Relaxed structures: amorphous SiO2/HfO2 with an oxide layer of 50% Al and 50% Pr

Each slab has the added oxide between SiO2 below and HfO2 above. Learned potentials melted, quenched and relaxed it. DFT then relaxed only its middle, for up to 12 steps.

A slab (Al4Hf24O108Pr4Si24), relaxed in r2SCAN:
164
Lattice="10.5 0 0 0 10.5 0 0 0 29" pbc="T T F"
O 1.267 0.123 5.253
O 6.557 0.323 5.447
O 2.345 2.781 5.425
O 0.49 7.967 5.358
O 9.202 10.196 5.494
O 3.813 0.568 5.565
O 9.549 5.747 5.746
Si 0.176 9.542 5.825
Si 2.338 1.19 5.883
O 1.743 5.409 5.91
O 5.148 8.707 5.854
O 7.135 4.186 6.071
O 4.388 4.452 6.138
Si 0.481 6.482 6.143
Si 5.132 10.328 6.11
O 7.004 6.656 6.167
Si 2.765 4.144 6.28
Si 8.097 5.47 6.447
Si 7.849 10.387 6.378
Si 6.256 7.944 6.785
Si 5.749 4.013 6.962
O 7.51 8.94 7.049
O 0.181 9.492 7.439
O 1.971 1.234 7.466
O 5.652 2.505 7.516
O 7.8 0.941 7.64
O 5.297 0.058 7.736
O 0.517 6.892 7.717
O 2.685 3.723 7.85
O 8.501 5.274 8.022
O 5.387 7.601 8.116
Si 6.307 1.23 8.287
O 5.978 4.854 8.352
Si 0.326 8.301 8.508
Si 2.272 2.344 8.596
Si 7.319 5.275 9.152
O 1.769 8.449 9.296
O 3.57 1.971 9.523
O 1.041 2.444 9.71
Si 5.771 7.553 9.68
O 9.699 8.276 9.654
O 6.522 1.602 9.81
O 7.226 6.767 9.772
O 5.859 9.133 10.168
O 7.478 4.165 10.344
O 4.782 6.7 10.557
Si 6.701 2.826 10.857
Si 2.076 8.433 10.877
Si 3.908 2.14 11.102
Si 9.749 8.783 11.204
O 3.5 9.12 11.242
O 8.806 10.12 11.222
O 5.168 3.212 11.335
Si 0.891 2.642 11.363
Si 4.981 9.758 11.379
O 0.814 9.331 11.516
O 4.664 0.806 11.606
O 0.297 4.032 11.848
O 2.039 7.111 11.783
O 7.766 2.177 11.896
O 2.484 2.412 11.86
O 10.332 1.533 12.135
Si 8.793 0.935 12.175
O 9.546 7.651 12.327
Pr 4.188 6.741 12.694
O 5.864 9.33 12.68
Pr 9.522 5.29 13.243
O 8.116 0.311 13.552
Pr 1.072 8.192 13.867
Si 6.891 9.768 13.896
O 3.389 8.563 14.007
O 6.171 5.849 14.092
O 3.47 5.166 14.213
O 7.503 8.327 14.302
O 0.747 6.027 14.473
O 8.986 3.765 14.983
Si 6.897 7.012 15.035
O 5.956 10.312 15.088
O 0.195 9.867 15.156
O 5.278 2.747 15.329
Al 2.14 5.428 15.433
Hf 5.005 4.64 15.456
O 8.184 6.264 15.616
Pr 10.451 2.124 15.731
Hf 4.052 8.788 15.833
O 5.605 7.484 15.933
O 1.573 3.781 15.976
Al 5.375 1.182 16.074
O 2.544 7.33 16.188
O 3.799 0.326 16.311
O 3.523 5.121 16.715
Si 10.188 9.645 16.664
O 9.028 0.291 16.789
Hf 8.238 4.5 16.756
O 6.261 4.818 17.188
O 6.453 1.227 17.536
O 9.641 8.366 17.522
O 9.342 2.992 17.575
O 1.099 9.756 17.558
O 1.299 1.888 17.824
Hf 2.413 3.714 17.925
O 3.762 8.845 17.918
O 1.24 5.524 18.015
O 8.752 5.811 18.147
O 7.17 8.964 18.126
Al 7.88 0.154 18.219
Hf 2.816 0.389 18.209
O 3.879 2.256 18.239
Hf 2.895 6.805 18.237
Al 8.297 7.535 18.551
O 3.769 4.919 19.055
O 9.442 0.271 19.291
Hf 5.564 1.843 19.345
Hf 5.667 5.417 19.298
Hf 5.475 8.922 19.349
Hf 10.365 2.198 19.395
O 4.524 7.165 19.45
Hf 0.245 9.07 19.413
Hf 10.333 5.48 19.49
O 4.367 0.151 19.553
O 6.93 7.098 19.734
O 1.677 7.492 19.702
O 6.891 0.319 19.826
O 1.438 3.635 19.765
O 6.481 3.633 19.772
O 9.552 7.441 19.844
O 1.613 0.145 19.878
O 9.398 3.807 19.974
O 0.433 1.987 21.471
O 5.679 1.993 21.476
O 0.424 5.491 21.475
O 5.676 5.487 21.461
O 0.426 8.982 21.477
O 5.679 8.983 21.47
O 2.957 1.986 21.67
O 8.205 1.99 21.665
O 2.95 5.487 21.663
O 8.203 5.49 21.674
O 2.954 8.985 21.664
O 8.204 8.991 21.677
Hf 1.841 0.236 21.956
Hf 7.092 0.24 21.96
Hf 1.84 3.736 21.954
Hf 7.089 3.74 21.955
Hf 1.836 7.237 21.958
Hf 7.091 7.239 21.955
Hf 4.427 5.486 23.046
Hf 4.425 1.987 23.059
Hf 9.676 1.989 23.053
Hf 9.674 5.488 23.062
Hf 4.425 8.984 23.052
Hf 9.677 8.988 23.064
O 0.47 0.238 23.427
O 5.718 0.236 23.428
O 0.469 3.74 23.427
O 5.719 3.743 23.427
O 0.468 7.239 23.436
O 5.718 7.233 23.423
O 3.279 0.235 23.483
O 8.53 0.245 23.488
O 3.278 3.738 23.48
O 8.527 3.737 23.484
O 3.278 7.237 23.479
O 8.527 7.24 23.489

A slab (Al4Hf24O108Pr4Si24), relaxed in r2SCAN:
164
Lattice="10.5 0 0 0 10.5 0 0 0 29" pbc="T T F"
O 7.506 3.908 5.245
O 5.923 6.235 5.434
O 10.264 2.8 5.522
Si 8.931 3.667 6.031
Si 6.281 4.722 6.006
O 4.933 3.802 6.078
O 3.517 6.931 6.063
O 5.306 8.948 6.076
O 1.143 0.468 6.152
O 2.437 2.69 6.158
O 9.44 5.187 6.341
Si 5.055 7.336 6.3
O 4.754 1.205 6.37
Si 0.943 2.064 6.437
O 1.452 8.335 6.558
Si 3.985 2.627 6.707
O 1.377 5.684 6.883
Si 4.836 10.209 7.035
Si 2.263 7.018 7.066
Si 1.723 9.815 7.137
O 8.547 2.899 7.413
O 6.855 5.044 7.495
O 3.308 9.922 7.462
Si 10.419 5.594 7.562
O 5.298 7.05 7.887
O 0.447 2.175 8.007
O 3.798 2.827 8.311
O 10.167 6.987 8.338
O 5.816 10.239 8.34
Si 6.586 6.3 8.479
O 7.691 7.498 8.544
Si 9.658 3 8.592
O 2.628 7.058 8.647
O 1.031 9.946 8.559
O 10.247 4.505 8.744
Si 9.074 7.513 9.414
Si 4.171 2.609 9.837
Si 5.966 0.294 9.882
O 5.648 1.919 9.893
O 6.161 5.703 9.922
O 9.718 8.874 9.965
O 9.296 2.593 10.113
Si 0.704 9.507 10.052
Si 2.473 7.119 10.224
O 4.038 4.107 10.398
O 2.026 8.636 10.434
O 7.357 10.451 10.626
O 3.144 1.683 10.724
O 8.754 6.596 10.662
Si 4.925 5.357 10.892
O 3.898 6.686 10.949
O 4.8 10.196 10.851
O 1.286 6.298 10.956
O 0.677 10.47 11.36
Si 8.924 3.025 11.647
Si 3.773 0.557 11.773
O 8.129 4.434 11.764
Si 8.508 5.995 12.144
Si 7.776 0.291 12.216
O 7.816 1.967 12.159
O 5.3 5.001 12.394
O 2.897 9.891 12.467
Si 0.938 6.537 12.57
Si 1.28 9.75 12.722
O 10.124 3.065 12.779
O 9.959 6.038 12.852
O 1.061 8.142 12.922
O 9.005 10.071 12.892
O 7.398 6.777 12.973
O 4.184 1.437 13.077
O 6.52 0.1 13.206
O 2.064 5.648 13.301
Pr 4.199 6.707 13.614
Pr 2.392 3.277 13.677
O 0.98 0.089 14.078
Pr 6.404 3.519 14.09
Si 9.559 3.257 14.425
O 8.486 4.437 14.526
Al 6.982 7.224 14.634
O 5.609 8.386 14.559
Hf 5.168 10.473 14.594
O 8.73 1.946 14.85
O 4.054 4.312 14.784
O 6.033 5.767 15.142
O 0.504 3.416 15.18
O 3.349 9.736 15.236
Pr 9.212 10.284 15.308
O 5.39 1.782 15.463
O 8.283 7.97 15.488
Al 1.98 0.301 15.569
O 2.587 1.969 15.735
O 0.465 6.75 15.655
O 3.438 6.932 15.766
Al 9.524 7.208 16.427
Hf 4.54 5.217 16.55
Al 1.881 6.627 16.556
O 0.62 0.305 16.67
O 5.58 10.107 16.689
O 2.359 4.969 17.03
Hf 4.088 8.612 17.022
Hf 1.442 3.183 17.118
Hf 4.272 1.6 17.236
O 5.334 6.877 17.422
O 8.28 0.483 17.554
O 5.264 3.616 17.575
O 10.017 8.522 17.565
O 8.982 6.074 17.65
O 2.247 7.947 17.698
O 3.057 10.401 17.68
O 10.184 3.149 18.191
O 2.843 2.572 18.257
Hf 1.149 9.639 18.34
Hf 6.633 10.121 18.515
O 5.396 1.379 18.894
O 4.99 8.843 18.948
Hf 9.123 4.706 19.013
Hf 9.137 1.491 19.068
O 7.554 8.366 19.087
O 7.687 3.193 19.327
Hf 5.906 7.04 19.341
Hf 9.5 7.61 19.411
O 0.333 0.644 19.55
Hf 5.731 3.347 19.569
O 4.775 5.302 19.638
O 0.079 5.792 19.753
O 7.582 5.839 19.845
O 0.522 8.622 19.918
O 7.645 0.509 19.963
O 2.312 1.874 21.479
O 5.812 1.878 21.479
O 9.313 1.873 21.48
O 2.311 7.121 21.463
O 5.808 7.125 21.462
O 9.315 7.122 21.466
O 2.312 4.592 21.663
O 5.813 4.596 21.666
O 9.316 4.592 21.661
O 2.311 9.847 21.67
O 9.311 9.846 21.67
O 5.813 9.85 21.673
Hf 0.564 5.709 21.945
Hf 4.062 5.708 21.944
Hf 7.565 5.708 21.942
Hf 0.562 0.461 21.961
Hf 4.062 0.46 21.961
Hf 7.563 0.462 21.963
Hf 2.312 3.124 23.061
Hf 5.814 3.126 23.061
Hf 9.314 3.126 23.06
Hf 2.311 8.367 23.052
Hf 5.811 8.368 23.052
Hf 9.312 8.37 23.053
O 0.565 1.827 23.437
O 4.063 1.826 23.436
O 7.563 1.829 23.438
O 0.565 7.072 23.421
O 4.06 7.071 23.42
O 7.56 7.074 23.416
O 0.562 4.271 23.479
O 4.061 4.269 23.477
O 7.565 4.271 23.476
O 0.56 9.514 23.483
O 4.06 9.512 23.481
O 7.562 9.514 23.485

A slab (Al4Hf24O108Pr4Si24), relaxed in r2SCAN:
164
Lattice="10.5 0 0 0 10.5 0 0 0 29" pbc="T T F"
O 0.204 5.249 5.221
O 2.096 7.242 5.355
O 9.776 2.42 5.476
O 7.091 1.838 5.622
O 10 7.893 5.577
O 7.37 8.236 5.56
O 4.869 7.239 5.691
O 8.949 10.359 5.685
Si 0.604 6.722 5.842
Si 8.625 1.405 6.108
Si 10.411 3.842 6.058
O 4.255 3.054 6.226
Si 3.409 7.758 6.199
Si 8.78 8.806 6.158
O 3.461 9.398 6.224
Si 6.324 7.329 6.412
Si 5.748 2.313 6.509
O 1.421 3.504 6.641
O 7.015 5.874 6.601
O 5.224 0.851 7.03
O 9.135 4.276 6.971
Si 2.862 2.906 7.148
O 2.651 1.291 7.217
Si 3.783 0.12 7.255
O 6.499 3.457 7.381
Si 7.624 4.631 7.425
O 0.657 6.54 7.459
O 3.221 7.095 7.677
O 8.755 1.414 7.751
O 8.639 8.682 7.807
O 6.136 8.044 7.876
Si 1.826 6.92 8.501
O 3.176 3.6 8.606
O 3.758 9.966 8.716
Si 7.291 8.768 8.766
O 7.843 4.937 8.989
O 7.026 10.352 9.014
O 1.607 8.426 9.093
Si 8.173 0.994 9.192
O 2.098 5.79 9.605
Si 2.679 9.429 9.786
O 7.616 2.336 9.923
O 9.37 0.281 10.048
Si 2.595 4.285 9.968
O 7.562 8.001 10.134
Si 7.737 3.943 10.281
O 1.98 0.249 10.514
O 1.246 3.563 10.588
O 3.487 8.622 10.928
O 3.803 4.216 11.033
O 9.145 4.078 11.071
O 6.466 4.366 11.188
O 0.113 8.532 11.238
Si 9.714 9.844 11.307
Si 0.149 4.232 11.607
Si 7.709 7.889 11.758
Si 5.082 4.128 12.04
O 0.715 5.645 12.036
Si 1.684 0.535 12.085
O 8.355 9.427 12.145
O 8.773 6.798 12.194
O 5.148 10.25 12.184
Al 10.458 7.156 12.345
O 0.063 0.33 12.358
O 6.292 7.61 12.378
Si 3.891 9.252 12.368
O 2.071 1.942 12.777
O 5.241 2.708 12.786
O 2.54 9.998 12.951
O 0.008 3.351 13.055
O 4.839 5.232 13.21
Hf 5.951 1.022 13.456
Al 5.223 6.903 13.488
O 3.995 8.142 13.505
O 8.01 1.29 13.882
O 0.452 7.766 13.933
Si 1.278 2.667 13.991
Al 9.17 2.555 14.157
Pr 9.57 9.842 14.57
O 8.163 8.277 14.744
O 4.873 0.485 14.879
O 0.182 1.775 14.87
O 2.185 3.524 14.942
O 8.667 3.87 15.088
O 5.41 7.022 15.223
Si 0.975 7.417 15.441
O 2.544 7.08 15.638
Al 6.948 7.726 15.785
Pr 3.683 5.068 15.897
Pr 4.077 9.072 15.922
O 0.174 6.18 16.14
O 0.732 8.904 16.173
Hf 8.965 5.06 16.54
O 7.435 6.279 16.614
O 6.369 9.181 16.56
O 2.288 4.564 17.739
Pr 1.05 2.349 17.847
O 9.929 0.487 17.929
O 4.882 4.583 17.878
O 7.734 4.248 17.979
O 4.712 7.705 18.047
O 4.885 0.393 18.07
O 10.193 4.326 18.071
O 9.98 7.522 18.242
Hf 0.657 9.336 18.262
O 2.167 0.123 18.474
Hf 6.464 5.743 18.484
Hf 6.088 9.337 18.535
Hf 1.027 5.98 18.586
O 2.035 7.832 18.638
O 7.158 7.615 18.698
O 2.618 2.499 19.403
Hf 3.773 4.132 19.548
Hf 3.818 0.853 19.644
O 7.815 2.297 19.745
Hf 8.874 3.974 19.718
Hf 3.699 7.454 19.747
O 7.711 9.721 19.694
Hf 8.982 0.768 19.762
Hf 8.789 7.607 19.814
O 7.808 5.714 20.049
O 2.535 5.751 19.969
O 10.371 2.398 20.085
O 5.083 5.904 20.138
O 4.955 2.462 20.196
O 10.327 5.891 20.208
O 4.72 9.337 20.177
O 10.308 9.369 20.152
O 3.88 0.635 21.84
O 9.131 0.636 21.839
O 3.88 4.135 21.842
O 9.131 4.134 21.837
O 3.88 7.634 21.838
O 9.13 7.641 21.838
O 1.159 0.639 22.033
O 6.409 0.632 22.039
O 1.159 4.138 22.035
O 6.407 4.131 22.035
O 1.158 7.64 22.031
O 6.408 7.636 22.037
Hf 0.045 2.388 22.322
Hf 5.293 2.382 22.325
Hf 0.044 5.89 22.319
Hf 5.294 5.884 22.324
Hf 0.041 9.389 22.32
Hf 5.294 9.385 22.325
Hf 2.628 0.636 23.425
Hf 7.881 0.634 23.427
Hf 2.63 4.137 23.427
Hf 7.881 4.133 23.422
Hf 2.628 7.638 23.422
Hf 7.881 7.637 23.425
O 3.925 2.385 23.799
O 9.176 2.388 23.795
O 1.484 5.89 23.846
O 3.927 5.889 23.798
O 6.736 5.884 23.847
O 9.177 5.889 23.792
O 1.478 9.389 23.849
O 3.919 9.385 23.792
O 9.172 9.389 23.794
O 1.483 2.389 23.851
O 6.734 2.385 23.852
O 6.729 9.385 23.858

A slab (Al4Hf24O108Pr4Si24), relaxed in r2SCAN:
164
Lattice="10.5 0 0 0 10.5 0 0 0 29" pbc="T T F"
O 7.592 0.254 5.267
O 5.003 0.852 5.257
O 8.409 8.034 5.272
O 2.281 0.068 5.543
O 10.147 10.115 5.493
O 7.334 5.437 5.644
O 4.732 4.597 5.707
O 6.743 2.852 5.812
Si 8.635 9.6 5.794
Si 6.46 1.243 5.927
O 3.147 2.494 6.01
O 2.041 4.934 5.98
Si 3.574 0.929 6.055
O 9.927 5.965 6.077
Si 8.407 6.592 6.102
Si 6.264 4.363 6.262
Si 3.355 4.049 6.395
Si 0.918 10.482 6.441
Si 0.693 5.272 6.848
O 0.814 1.424 7.164
O 8.428 9.501 7.404
O 3.861 0.274 7.531
O 6.341 0.931 7.519
O 0.218 3.897 7.513
O 7.872 6.981 7.595
O 0.94 9.397 7.645
O 5.873 8.886 7.71
O 6.105 4.55 7.894
O 3.555 4.084 8.021
O 1.153 6.205 8.076
Si 7.405 8.448 8.099
Si 5.293 10.36 8.172
Si 0.314 2.493 8.254
O 9.287 2.164 8.647
Si 4.897 4.13 8.934
Si 0.814 9.579 9.287
O 1.171 2.571 9.619
O 5.066 2.713 9.607
Si 0.927 6.533 9.648
O 7.53 8.435 9.677
O 9.95 10.389 9.749
O 0.588 8.063 9.821
O 5.128 10.404 9.783
Si 9.034 1.2 9.934
O 2.098 10.22 9.936
O 4.602 5.339 9.979
O 7.473 0.863 10.2
O 10.424 5.537 10.345
Pr 3.225 1.614 10.36
O 2.36 6.399 10.926
Si 6.204 0.259 10.972
Si 3.621 5.178 11.235
Si 7.317 8.111 11.22
O 9.373 2.035 11.332
O 2.865 3.774 11.358
O 6.361 6.866 11.511
Pr 0.552 3.966 11.726
O 6.651 9.466 11.829
O 8.726 7.847 11.889
O 5.265 1.115 12.01
O 4.542 5.388 12.567
Si 1.962 6.991 12.616
O 0.613 7.854 12.657
Si 8.937 1.86 12.936
Si 6.046 6.041 12.874
O 7.091 4.865 13.145
O 7.368 1.731 13.24
Si 9.618 7.532 13.182
O 1.781 5.501 13.252
O 3.191 7.684 13.276
O 9.809 0.668 13.476
O 9.475 3.301 13.475
Si 5.814 1.308 13.594
O 9.519 6.026 13.699
Al 8.537 4.654 14.075
O 5.866 6.983 14.18
O 4.968 2.442 14.328
O 9.123 8.568 14.35
O 5.731 10.48 14.448
Al 9.886 10.138 14.845
Pr 3.588 5.977 14.886
Pr 6.905 8.853 15.339
O 0.97 9.867 15.385
O 8.219 4.395 15.807
O 5.604 4.641 15.755
Al 4.712 3.052 15.907
O 8.655 0.042 16.057
O 3.183 3.878 16.157
O 2.548 7.465 16.348
Si 6.954 5.251 16.362
O 7.391 6.814 16.525
Al 1.277 8.672 16.511
O 4.668 2.073 17.492
O 10.289 8.392 17.539
O 7.308 2.085 17.926
O 9.847 2.143 17.876
O 4.6 9.124 17.883
O 7.456 9.112 17.947
Hf 8.546 0.491 17.99
O 6.92 4.908 17.963
O 4.415 5.72 17.953
O 2.071 9.324 17.995
O 2.146 2.049 18.078
O 9.543 5.533 18.068
O 1.9 5.572 18.119
Hf 3.148 3.95 18.177
Hf 8.664 7.345 18.207
Hf 3.392 0.417 18.297
Hf 8.638 3.714 18.337
Hf 3.319 7.373 18.289
O 10.035 0.162 19.386
Hf 5.969 2.123 19.448
Hf 5.984 9.103 19.435
Hf 0.697 2.028 19.467
Hf 0.544 5.548 19.549
Hf 5.777 5.57 19.53
Hf 0.682 9.02 19.516
O 4.724 3.77 19.584
O 4.788 0.431 19.684
O 10.014 3.754 19.811
O 7.298 7.21 19.783
O 4.809 7.398 19.773
O 9.976 7.376 19.833
O 7.3 0.34 19.878
O 2.064 7.396 19.915
O 2.078 0.314 19.966
O 7.332 3.728 20.001
O 1.985 3.794 19.953
O 0.907 2.057 21.596
O 6.156 2.06 21.608
O 0.904 5.561 21.601
O 6.152 5.562 21.613
O 0.903 9.052 21.596
O 6.15 9.056 21.609
O 3.436 2.056 21.798
O 8.683 2.058 21.802
O 3.435 5.556 21.794
O 8.681 5.558 21.801
O 3.432 9.053 21.803
O 8.679 9.053 21.805
Hf 2.322 0.304 22.08
Hf 7.571 0.305 22.091
Hf 2.321 3.805 22.079
Hf 7.569 3.806 22.094
Hf 2.318 7.304 22.082
Hf 7.565 7.306 22.096
Hf 4.906 2.054 23.191
Hf 10.161 2.054 23.185
Hf 4.9 5.555 23.195
Hf 10.155 5.554 23.187
Hf 4.904 9.053 23.195
Hf 10.159 9.052 23.186
O 0.954 0.302 23.55
O 3.759 0.306 23.614
O 6.201 0.307 23.562
O 9.014 0.306 23.614
O 0.954 3.801 23.554
O 3.757 3.808 23.611
O 6.2 3.803 23.569
O 9.013 3.808 23.616
O 0.954 7.307 23.561
O 3.757 7.302 23.614
O 6.2 7.31 23.574
O 9.012 7.302 23.618

A slab (Al4Hf24O108Pr4Si24), relaxed in r2SCAN:
164
Lattice="10.5 0 0 0 10.5 0 0 0 29" pbc="T T F"
O 1.678 7.81 5.25
O 2.26 10.498 5.483
O 1.025 2.388 5.693
O 1.518 5.007 5.748
O 9.948 6.637 5.715
O 4.038 8.484 5.902
O 7.526 5.428 6.021
Si 1.042 6.544 6.032
Si 2.509 8.99 6.008
O 3.497 2.172 6.348
Si 2.102 1.363 6.358
O 5.747 3.474 6.423
O 9.637 4.157 6.441
O 5.216 6.1 6.383
O 5.687 0.768 6.508
Si 0.705 3.779 6.467
Si 9.001 5.64 6.57
Si 6.244 4.941 6.869
Si 4.938 7.596 6.911
Si 4.978 2.168 6.962
O 6.199 8.6 7.183
O 1.365 6.654 7.631
O 2.074 9.091 7.561
Si 6.011 10.142 7.649
O 1.629 1.094 7.906
O 0.963 3.523 8.07
O 8.922 6.267 8.062
O 7.383 0.137 8.317
O 4.189 7.248 8.279
O 9.574 1.588 8.366
O 6.573 4.87 8.476
O 4.911 2.234 8.605
Si 1.471 7.997 8.556
Si 0.591 2.062 8.71
O 4.709 10.22 8.675
O 10.448 8.305 8.983
Si 8.236 1.189 9.185
O 7.403 2.568 9.332
Si 9.375 7.085 9.374
Si 4.614 1.007 9.664
Si 6.854 3.986 9.789
Si 4.003 7.291 9.871
O 2.433 7.922 9.943
O 8.004 7.681 10.058
O 3.152 1.02 10.31
O 0.825 2.086 10.31
O 10.271 6.234 10.388
O 8.473 0.555 10.624
O 3.657 5.899 10.624
O 5.337 7.896 10.606
O 5.481 3.981 10.676
O 8.022 4.699 10.658
O 5.641 0.901 10.87
Si 2.218 2.027 11.139
O 2.872 3.511 11.1
Si 6.879 7.759 11.228
Si 4.121 4.501 11.338
Al 7.066 0.363 11.606
Pr 0.994 6.724 12.091
O 7.207 9.119 12.111
Si 7.899 5.083 12.234
O 6.954 6.457 12.201
O 2.096 1.524 12.653
O 7.145 3.802 12.87
O 4.19 4.792 12.91
O 9.281 5.51 12.996
O 10.303 0.39 13.182
O 7.461 1.02 13.175
O 10.127 8.016 13.373
Hf 8.87 9.648 13.642
Si 1.133 1.021 13.869
Si 7.159 2.501 13.891
O 2.676 6.63 14.073
Si 3.617 5.324 14.336
O 5.73 2.387 14.61
O 8.456 2.832 14.78
Hf 9.352 6.557 14.812
O 1.718 10.288 14.805
O 0.852 2.248 14.912
O 7.975 8.066 14.928
O 2.795 4.162 15.13
O 4.922 5.556 15.284
O 8.84 10.333 15.47
O 10.133 4.654 15.606
O 7.832 5.446 15.692
Pr 2.336 8.287 15.932
Al 1.27 3.829 16.093
Si 8.648 3.85 16.068
O 0.252 7.383 16.057
Al 6.255 5.983 16.332
Pr 4.705 3.081 16.438
Pr 0.288 0.808 16.716
Hf 7.608 9.227 16.677
O 7.113 3.433 16.807
O 6.138 7.653 16.962
O 9.414 2.798 17.197
O 1.999 2.484 17.271
O 6.267 0.169 17.351
O 1.59 5.118 17.411
O 2.059 9.996 17.549
O 5.529 5.318 17.847
O 8.833 8.191 17.822
O 8.846 0.243 17.962
Hf 10.451 6.96 18.093
Hf 7.729 2.049 18.183
O 9.245 5.441 18.207
O 2.109 7.446 18.354
O 5.684 2.344 18.648
Hf 5.64 7.321 18.992
O 4.291 8.926 19.143
Hf 2.282 5.403 19.235
Hf 5.517 0.095 19.256
Hf 2.076 2.295 19.27
O 3.573 3.753 19.318
O 6.911 8.885 19.367
Hf 2.136 9.352 19.372
Hf 5.831 4.245 19.525
O 0.171 8.651 19.489
Hf 8.851 9.542 19.512
O 7.871 3.535 19.564
O 0.61 3.561 19.627
Al 9.521 4.472 19.647
O 0.791 0.741 19.709
O 3.659 0.873 19.828
O 7.421 0.791 19.921
O 0.436 6.04 19.945
O 6.973 6.101 19.902
O 4.088 6.24 19.895
O 2.152 4.855 21.511
O 5.654 4.856 21.512
O 9.154 4.857 21.514
O 2.154 10.105 21.5
O 5.651 10.108 21.501
O 9.154 10.111 21.499
O 2.153 2.132 21.695
O 5.653 2.132 21.698
O 9.153 2.136 21.696
O 2.154 7.379 21.706
O 5.654 7.38 21.704
O 9.154 7.382 21.694
Hf 0.402 1.017 21.982
Hf 3.902 1.016 21.98
Hf 7.403 1.019 21.981
Hf 0.403 6.265 21.995
Hf 3.903 6.266 21.996
Hf 7.404 6.265 21.996
Hf 2.153 3.598 23.09
Hf 5.653 3.598 23.093
Hf 9.154 3.598 23.094
Hf 2.154 8.854 23.087
Hf 5.654 8.854 23.087
Hf 9.154 8.853 23.081
O 0.403 2.448 23.513
O 3.902 2.449 23.511
O 7.403 2.449 23.515
O 0.404 4.891 23.467
O 3.902 4.891 23.465
O 7.402 4.891 23.469
O 0.399 7.704 23.517
O 3.904 7.704 23.519
O 7.407 7.705 23.516
O 0.402 10.144 23.453
O 3.901 10.145 23.454
O 7.4 10.144 23.45

A slab (Al4Hf24O108Pr4Si24), relaxed in r2SCAN:
164
Lattice="10.5 0 0 0 10.5 0 0 0 29" pbc="T T F"
O 5.72 2.302 5.23
O 0.426 2.668 5.165
O 3.056 2.138 5.287
O 8.345 2.953 5.317
O 6.562 4.777 5.795
Si 6.883 3.196 5.925
Si 9.728 3.36 6.025
Si 4.426 1.811 6.078
Si 1.737 2.535 6.12
O 4.343 6.039 6.12
O 10.031 4.957 6.15
O 3.531 8.483 6.198
O 1.696 6.511 6.298
O 4.562 0.267 6.454
Si 3.181 6.99 6.7
Si 5.746 5.693 6.844
O 1.871 3.975 6.889
Si 0.891 5.282 6.99
O 1.403 1.349 7.197
O 6.633 6.939 7.332
Si 4.098 9.515 7.321
O 4.299 2.592 7.501
O 6.863 2.815 7.52
O 9.836 2.84 7.58
O 9.449 0.381 8.054
Si 0.095 1.511 8.152
O 5.412 4.876 8.206
O 5.341 8.984 8.21
Si 5.512 3.273 8.32
O 3.284 7.019 8.334
O 7.892 8.933 8.382
O 0.522 5.616 8.529
Si 6.588 8.017 8.536
O 2.936 9.624 8.472
Si 8.481 10.239 9.156
Si 2.633 8.214 9.264
O 1.038 7.967 9.513
O 7.288 0.738 9.63
O 0.441 1.65 9.719
O 5.541 2.69 9.815
Si 0.281 6.512 9.826
O 6.665 7.374 10.016
O 9.155 6.498 10.096
O 9.428 10.101 10.505
O 3.508 8.156 10.635
Si 6.367 1.579 10.664
Si 7.727 6.483 10.892
Si 10.401 0.827 11.022
O 1.077 5.896 11.052
O 6.924 5.076 11.216
O 5.357 0.485 11.342
O 1.26 0.238 11.732
O 7.037 2.335 11.898
Si 4.077 7.685 12.044
O 9.727 1.804 12.092
O 4.177 4.251 12.176
O 5.204 6.559 12.195
Si 5.646 4.989 12.291
O 8.062 7.127 12.346
O 2.159 2.676 12.397
Al 1.408 6.402 12.635
Si 2.053 1.137 12.812
Si 4.961 10.492 12.811
Al 8.396 2.537 12.929
O 4.856 8.878 12.859
O 2.893 7.276 13.043
O 3.498 0.536 13.194
Si 2.94 3.863 13.222
O 0.137 7.486 13.197
Si 9.05 7.82 13.439
O 1.784 4.966 13.603
O 6.231 4.489 13.719
O 8.607 9.343 13.681
O 8.93 3.938 13.854
O 5.942 0.348 14.053
O 1.241 1.04 14.244
O 8.198 1.602 14.492
O 3.535 3.283 14.603
Al 7.639 10.432 14.614
O 8.9 6.995 14.837
Hf 7.692 5.341 14.975
O 1.89 8.894 15.051
Pr 4.374 7.702 15.225
O 6.261 6.685 15.325
Pr 5.453 2.574 15.415
Si 1.479 10.388 15.395
Pr 10.061 2.703 15.454
Pr 0.621 6.997 15.786
O 10.487 0.029 16.103
O 9.742 4.938 16.209
O 3.067 6.146 16.273
O 7.328 10.021 16.296
O 2.624 0.473 16.397
O 6.962 4.133 16.421
O 5.242 1.17 17.443
O 9.217 7.951 17.588
O 9.017 2.801 17.691
O 1.424 3.485 17.73
O 4.705 3.724 17.663
Hf 3.019 4.983 17.834
O 1.385 8.636 17.782
O 4.636 8.972 17.759
O 1.06 5.944 17.885
Hf 10.023 9.784 17.897
Al 6.424 4.729 18.004
Hf 6.461 10.181 18.018
Hf 9.931 4.689 18.193
Hf 2.833 10.107 18.159
O 5.396 6.112 18.325
O 8.025 5.535 18.479
O 8.47 0.257 18.65
O 0.917 0.559 18.719
Hf 4.87 2.326 19.187
Hf 8.501 7.31 19.328
Hf 4.714 7.594 19.328
O 3.254 1.118 19.383
Hf 8.224 2.123 19.376
Hf 1.508 2.341 19.371
O 3.055 6.339 19.369
Hf 1.253 7.344 19.386
O 6.647 3.576 19.525
O 6.426 1.044 19.637
O 6.656 8.526 19.573
O 3.133 3.606 19.81
O 10.086 6.15 19.799
O 3.018 8.82 19.848
O 10.105 8.764 19.84
O 10.116 3.281 19.858
O 1.357 2.375 21.475
O 4.859 2.376 21.472
O 8.366 2.373 21.475
O 1.356 7.627 21.464
O 4.858 7.628 21.465
O 8.362 7.622 21.467
O 1.355 4.901 21.667
O 4.856 4.9 21.668
O 8.359 4.9 21.667
O 1.356 10.154 21.659
O 4.861 10.154 21.661
O 8.36 10.15 21.656
Hf 3.106 9.039 21.945
Hf 6.609 9.037 21.948
Hf 10.108 9.033 21.945
Hf 3.104 3.786 21.957
Hf 6.607 3.788 21.959
Hf 10.107 3.783 21.962
Hf 1.356 1.118 23.054
Hf 4.859 1.122 23.054
Hf 8.36 1.115 23.054
Hf 1.355 6.375 23.051
Hf 4.855 6.376 23.051
Hf 8.358 6.373 23.053
O 3.109 2.413 23.429
O 6.606 2.414 23.428
O 10.108 2.41 23.437
O 3.104 7.667 23.417
O 6.603 7.668 23.423
O 10.107 7.665 23.423
O 3.104 5.226 23.481
O 6.607 5.228 23.481
O 10.105 5.224 23.484
O 3.107 10.472 23.473
O 6.612 10.472 23.477
O 10.106 10.467 23.475
